Ba2Mg2AsPO (Cmcm)

This crystal was built from Ba2Ca2As2O (I4/mmm; itself a constructed crystal) by replacing Ca by Mg, then replacing 50% of the As by P in an ordered pattern.

Structure relaxed by HSE06 in the program VASP. Relaxed separately: r2SCAN (VASP) and the machine-learned potential SevenNet-l3i5.

Computing times, on virtual CPUs of a shared Intel Xeon server
Method | k-points | One run
HSE06 (VASP) | 3×3×3 | 7.5 min on 16 CPUs
r2SCAN (VASP) | 5×5×5 | 4.6 min on 4 CPUs
rSCAN (VASP) | 5×5×5 | 9.6 min on 2 CPUs
M06-SX (VASP) | 3×3×3 | 5.8 min on 12 CPUs
SevenNet-l3i5 | n/a | under 1 s on 1 CPU
One run is the wall time to compute the 14-atom cell from scratch, at fixed geometry with those k-points, plus any analysis of its bands, orbitals and charges, which differs between methods. Semilocal runs correct the energies, forces and stresses of HSE06 (VASP) for a coarse k-mesh, and a single run's time leaves them out.

The formation energy's elemental references include orthorhombic P. The HSE06 k-mesh is coarse, which can put its gap about 0.05 eV off.

{"space_group": "Cmcm (No. 63)", "abc_angstrom": [6.187, 16.79, 6.187], "angles": [90, 90, 90], "sites": [["O", "4c", 0, 0.7497, 0.25], ["Mg", "8d", 0.25, 0.25, 0], ["P", "4c", 0, 0.3596, 0.25], ["As", "4c", 0, 0.1369, 0.25], ["Ba", "4c", 0, 0.5882, 0.25], ["Ba", "4c", 0, 0.0887, 0.75]]}

Mg has 2 As at 2.90, 2 O at 2.19 and 2 P at 2.86 Å.

Band gap (eV): HSE06 gives 0.99, r2SCAN gives 0.70
Formation energy (eV/atom): HSE06 gives −1.532, r2SCAN gives −1.622, SevenNet-l3i5 gives −1.390
Volume per atom (Å³): HSE06 gives 22.96, r2SCAN gives 23.01, SevenNet-l3i5 gives 24.11
Bulk modulus (GPa): SevenNet-l3i5 gives 41
Harmonic-mean electron mass (m_e): r2SCAN gives 0.237
Harmonic-mean hole mass (m_e): r2SCAN gives 0.60

In HSE06 the gap is indirect; the valence edge is mainly As p and P p. LDA in the program GPAW disagrees on the band gap, giving 0.26 eV. PBEsol in the program Quantum ESPRESSO disagrees on the band gap, giving 0.27 eV.

At 0 K, SevenNet-l3i5 finds it unstable, with imaginary vibration at the zone centre (down to 62i cm⁻¹). Its HSE06 energy of mixing from Ba2Mg2As2O and Ba2Mg2P2O in the I4/mmm structure is +3 meV/atom.